Relaxed structures: Pca21 PtGeSe(010) on Fmmm Cs2P3(111)

3 cells of PtGeSe(010) on 2 of Cs2P3(111), with [101] along [10-1]; the film is strained by +4.8% and −0.9% in the plane and −0.9% along its normal. The learned potential PET-MAD placed the film on the substrate, for up to three pairs of terminations. DFT then relaxed up to 6 Å on each side of the interface, with the rest of the substrate held and the rest of the film rigid, and the same atoms of each slab alone.

The interface (32 Cs, 48 Ge, 48 P, 48 Pt and 48 Se atoms), relaxed in r2SCAN+rVV10:
224
Lattice="3.2338 8.2317 0 -10.4867 8.2317 0 0 0 61.44" pbc="T T F"
Cs -7.005 10.684 6.824
Cs -0.145 10.684 6.824
P 0 1.278 6.973
P -3.626 9.509 6.973
Cs -8.24 6.579 7.217
Cs -1.38 6.579 7.217
P -0.023 3.247 7.802
P -4.857 7.982 7.815
P 2.003 7.982 7.815
P -3.65 11.478 7.802
P -1.261 3.701 9.504
P -6.158 8.443 9.459
P 0.702 8.443 9.459
P -4.888 11.933 9.504
Cs -4.688 5.139 10.228
Cs -8.315 13.371 10.228
P -2.537 2.178 10.327
P -6.163 10.41 10.327
Cs -9.648 9.187 10.478
Cs -2.788 9.187 10.478
Cs -6.5 7.944 13.085
Cs 0.36 7.944 13.085
P -3.141 6.709 13.208
P -6.767 14.94 13.208
Cs -0.982 3.72 13.321
Cs -4.608 11.951 13.321
P -4.412 5.161 13.981
P -8.038 13.393 13.981
P -10.001 8.658 14.1
P -3.141 8.658 14.1
P -5.683 5.589 15.657
P 1.177 5.589 15.657
P -0.785 0.853 15.776
P -4.412 9.085 15.776
Cs -7.842 10.527 16.435
Cs -0.982 10.527 16.435
P -5.683 7.538 16.548
P 1.177 7.538 16.548
Cs -2.323 6.303 16.672
Cs -5.95 14.534 16.672
Cs -6.108 5.094 19.313
Cs 0.753 5.094 19.313
P -2.748 3.859 19.437
P -6.374 12.091 19.437
Cs -0.589 0.87 19.549
Cs -4.215 9.102 19.549
P -7.646 10.544 20.209
P -0.785 10.544 20.209
P -2.748 5.809 20.328
P -6.374 14.04 20.328
P -8.917 10.971 21.885
P -2.057 10.971 21.885
P -4.019 6.236 22.004
P -7.646 14.467 22.004
Cs -7.449 7.677 22.664
Cs -0.589 7.677 22.664
P -5.29 4.688 22.777
P 1.57 4.688 22.777
Cs -1.931 3.454 22.9
Cs -5.557 11.685 22.9
Cs -2.502 10.494 25.534
P -6.014 9.189 25.612
P 0.902 9.258 25.636
Cs -9.34 10.455 25.597
Cs -3.784 6.241 25.842
Cs -7.469 14.373 25.903
P -7.258 7.59 26.376
P -2.327 2.973 26.525
P -0.324 7.688 26.455
P -5.952 11.063 26.643
P -8.48 7.979 28.115
P -3.635 3.433 28.19
P -1.59 8.16 28.158
P -7.262 11.456 28.305
P -1.664 10.127 28.968
Cs -5.042 8.502 29.072
Cs 1.795 8.945 29.134
P -8.432 9.85 29.139
Cs -0.241 4.917 29.596
Cs -4.264 12.902 29.689
Se -2.897 4.56 32.088
Se -5.527 6.604 32.122
Se 2.754 7.277 32.101
Se -5.297 10.091 32.113
Se -7.955 12.113 32.082
Se 0.113 9.337 32.165
Pt -1.287 2.819 32.935
Pt 0.296 6.915 32.937
Pt -3.696 8.325 32.942
Pt -7.777 9.681 32.872
Pt -2.112 12.404 32.931
Pt -6.118 13.801 32.94
Ge 0.309 1.032 33.447
Ge 0.551 4.502 33.446
Ge -7.534 7.273 33.439
Ge -2.113 6.516 33.466
Ge -1.883 10.002 33.471
Ge -4.522 12.025 33.498
Ge -2.35 3.193 35.122
Ge -4.951 5.253 35.105
Ge 0.701 8.007 35.102
Ge -4.764 8.683 35.123
Ge -7.373 10.719 35.061
Ge -7.186 14.168 35.127
Pt 1.545 4.252 35.722
Pt -2.568 5.573 35.727
Pt -6.53 7.009 35.721
Pt 3.088 8.321 35.718
Pt -0.881 9.752 35.743
Pt -4.991 11.06 35.732
Se -0.356 2.574 36.459
Se -0.103 6.054 36.464
Se -2.779 8.059 36.465
Se -8.173 8.799 36.461
Se -2.527 11.548 36.472
Se -5.198 13.549 36.464
Se -2.927 4.678 38.148
Se -5.614 6.692 38.148
Se 2.724 7.422 38.148
Se 0.037 9.436 38.148
Se -5.345 10.165 38.148
Se -8.032 12.18 38.148
Pt -1.255 2.882 38.882
Pt 0.249 6.928 38.886
Pt -3.672 8.37 38.882
Pt -7.82 9.671 38.886
Pt -2.168 12.415 38.886
Pt -6.09 13.858 38.882
Ge 0.288 1.083 39.578
Ge 0.531 4.542 39.571
Ge -2.13 6.57 39.578
Ge -7.539 7.286 39.571
Ge -1.887 10.03 39.571
Ge -4.548 12.058 39.578
Ge -2.297 3.169 41.101
Ge -4.957 5.2 41.094
Ge 0.695 7.944 41.094
Ge -4.715 8.657 41.101
Ge -7.374 10.688 41.094
Ge -7.133 14.145 41.101
Pt 1.568 4.253 41.79
Pt -2.576 5.551 41.786
Pt -6.501 6.997 41.79
Pt 3.075 8.295 41.786
Pt -0.85 9.741 41.79
Pt -4.994 11.039 41.786
Se -0.37 2.571 42.523
Se -0.101 6.05 42.524
Se -2.788 8.058 42.523
Se -8.17 8.794 42.524
Se -2.519 11.538 42.524
Se -5.205 13.546 42.523
Se -2.927 4.678 44.183
Se -5.614 6.692 44.184
Se 2.724 7.422 44.183
Se 0.037 9.436 44.184
Se -5.345 10.165 44.183
Se -8.032 12.18 44.184
Pt -1.255 2.882 44.917
Pt 0.249 6.928 44.921
Pt -3.672 8.37 44.917
Pt -7.82 9.671 44.921
Pt -2.168 12.415 44.921
Pt -6.09 13.858 44.917
Ge 0.288 1.083 45.613
Ge 0.531 4.542 45.606
Ge -2.13 6.57 45.613
Ge -7.539 7.286 45.606
Ge -1.887 10.03 45.606
Ge -4.548 12.058 45.613
Ge -2.297 3.169 47.136
Ge -4.957 5.2 47.13
Ge 0.695 7.944 47.13
Ge -4.715 8.657 47.136
Ge -7.374 10.688 47.13
Ge -7.133 14.145 47.136
Pt 1.568 4.253 47.825
Pt -2.576 5.551 47.821
Pt -6.501 6.997 47.825
Pt 3.075 8.295 47.821
Pt -0.85 9.741 47.825
Pt -4.994 11.039 47.821
Se -0.37 2.571 48.558
Se -0.101 6.05 48.559
Se -2.788 8.058 48.558
Se -8.17 8.794 48.559
Se -2.519 11.538 48.559
Se -5.205 13.546 48.558
Se -2.947 4.685 50.237
Se -5.601 6.702 50.236
Se 2.704 7.429 50.237
Se 0.051 9.446 50.236
Se -5.365 10.172 50.237
Se -8.018 12.19 50.236
Pt -1.294 2.904 50.954
Pt 0.244 6.965 50.96
Pt -3.712 8.392 50.954
Pt -7.825 9.709 50.96
Pt -2.174 12.453 50.96
Pt -6.129 13.88 50.954
Ge 0.278 1.141 51.594
Ge 0.48 4.583 51.579
Ge -2.139 6.629 51.594
Ge -7.589 7.327 51.579
Ge -1.938 10.07 51.579
Ge -4.557 12.117 51.594
Ge -4.969 5.201 53.242
Ge 0.682 7.945 53.242
Ge -7.387 10.689 53.242
Ge -2.297 3.194 53.251
Ge -4.715 8.681 53.251
Ge -7.133 14.169 53.251
Pt -0.116 0.141 53.76
Pt 1.494 4.263 53.756
Pt -2.534 5.628 53.76
Pt -6.575 7.007 53.756
Pt -0.923 9.75 53.756
Pt -4.951 11.116 53.76
Se -0.328 2.568 54.584
Se -0.093 6.025 54.604
Se -2.746 8.056 54.584
Se -8.162 8.769 54.604
Se -2.511 11.513 54.604
Se -5.164 13.544 54.584

The strained slab of Pca21 PtGeSe(010) alone (48 Ge, 48 Pt and 48 Se atoms), relaxed in r2SCAN+rVV10:
144
Lattice="3.2338 8.2317 0 -10.4867 8.2317 0 0 0 35.84" pbc="T T F"
Se -2.888 4.534 6.644
Se 2.764 7.277 6.644
Se -5.305 10.021 6.644
Se -5.538 6.565 6.686
Se 0.114 9.309 6.686
Se -7.955 12.053 6.686
Pt -1.306 2.798 7.505
Pt 0.305 6.909 7.501
Pt -3.723 8.286 7.505
Pt -7.764 9.653 7.501
Pt -2.113 12.396 7.501
Pt -6.141 13.773 7.505
Ge 0.294 0.996 8.013
Ge 0.543 4.481 8.002
Ge -2.124 6.484 8.013
Ge -7.526 7.225 8.002
Ge -1.875 9.969 8.002
Ge -4.542 11.972 8.013
Ge -4.958 5.232 9.647
Ge 0.693 7.975 9.647
Ge -7.376 10.72 9.647
Ge -2.354 3.171 9.665
Ge -4.771 8.659 9.665
Ge -7.189 14.146 9.665
Pt 1.531 4.232 10.289
Pt -2.572 5.547 10.282
Pt -6.538 6.976 10.289
Pt 3.079 8.291 10.282
Pt -0.887 9.72 10.289
Pt -4.99 11.035 10.282
Se -0.362 2.548 11.016
Se -0.11 6.03 11.02
Se -2.78 8.036 11.016
Se -8.179 8.774 11.02
Se -2.527 11.518 11.02
Se -5.197 13.524 11.016
Se -2.923 4.636 12.712
Se -5.609 6.65 12.712
Se 2.729 7.38 12.712
Se 0.042 9.394 12.712
Se -5.34 10.124 12.712
Se -8.027 12.138 12.712
Pt -1.25 2.841 13.446
Pt 0.254 6.886 13.45
Pt -3.668 8.329 13.446
Pt -7.815 9.63 13.45
Pt -2.164 12.374 13.45
Pt -6.085 13.817 13.446
Ge 0.292 1.041 14.142
Ge 0.535 4.501 14.135
Ge -2.125 6.529 14.142
Ge -7.534 7.245 14.135
Ge -1.882 9.989 14.135
Ge -4.543 12.017 14.142
Ge -2.293 3.128 15.665
Ge -4.952 5.159 15.659
Ge 0.699 7.902 15.659
Ge -4.71 8.616 15.665
Ge -7.37 10.646 15.659
Ge -7.128 14.104 15.665
Pt 1.572 4.212 16.354
Pt -2.572 5.51 16.35
Pt -6.497 6.956 16.354
Pt 3.08 8.254 16.35
Pt -0.845 9.7 16.354
Pt -4.989 10.998 16.35
Se -0.365 2.529 17.087
Se -0.096 6.008 17.088
Se -2.783 8.017 17.087
Se -8.165 8.752 17.088
Se -2.514 11.496 17.088
Se -5.2 13.505 17.087
Se -2.923 4.636 18.747
Se -5.609 6.65 18.748
Se 2.729 7.38 18.747
Se 0.042 9.394 18.748
Se -5.34 10.124 18.747
Se -8.027 12.138 18.748
Pt -1.25 2.841 19.481
Pt 0.254 6.886 19.485
Pt -3.668 8.329 19.481
Pt -7.815 9.63 19.485
Pt -2.164 12.374 19.485
Pt -6.085 13.817 19.481
Ge 0.292 1.041 20.177
Ge 0.535 4.501 20.17
Ge -2.125 6.529 20.177
Ge -7.534 7.245 20.17
Ge -1.882 9.989 20.17
Ge -4.543 12.017 20.177
Ge -2.293 3.128 21.7
Ge -4.952 5.159 21.694
Ge 0.699 7.902 21.694
Ge -4.71 8.616 21.7
Ge -7.37 10.646 21.694
Ge -7.128 14.104 21.7
Pt 1.572 4.212 22.389
Pt -2.572 5.51 22.386
Pt -6.497 6.956 22.389
Pt 3.08 8.254 22.386
Pt -0.845 9.7 22.389
Pt -4.989 10.998 22.386
Se -0.365 2.529 23.122
Se -0.096 6.008 23.123
Se -2.783 8.017 23.122
Se -8.165 8.752 23.123
Se -2.514 11.496 23.123
Se -5.2 13.505 23.122
Se -2.942 4.643 24.801
Se -5.596 6.661 24.8
Se 2.709 7.387 24.801
Se 0.056 9.405 24.8
Se -5.36 10.131 24.801
Se -8.013 12.148 24.8
Pt -1.289 2.863 25.518
Pt 0.249 6.924 25.524
Pt -3.707 8.35 25.518
Pt -7.82 9.668 25.524
Pt -2.169 12.412 25.524
Pt -6.124 13.838 25.518
Ge 0.485 4.541 26.143
Ge -7.584 7.285 26.143
Ge -1.933 10.029 26.143
Ge 0.283 1.1 26.158
Ge -2.135 6.588 26.158
Ge -4.552 12.076 26.158
Ge -2.293 3.152 27.815
Ge -4.964 5.159 27.806
Ge 0.687 7.903 27.806
Ge -4.71 8.64 27.815
Ge -7.382 10.647 27.806
Ge -7.128 14.128 27.815
Pt -0.111 0.099 28.324
Pt 1.499 4.221 28.32
Pt -2.529 5.587 28.324
Pt -6.57 6.965 28.32
Pt -0.919 9.709 28.32
Pt -4.946 11.075 28.324
Se -0.324 2.527 29.148
Se -2.741 8.015 29.148
Se -5.159 13.503 29.148
Se -0.088 5.984 29.169
Se -8.158 8.727 29.169
Se -2.506 11.471 29.169
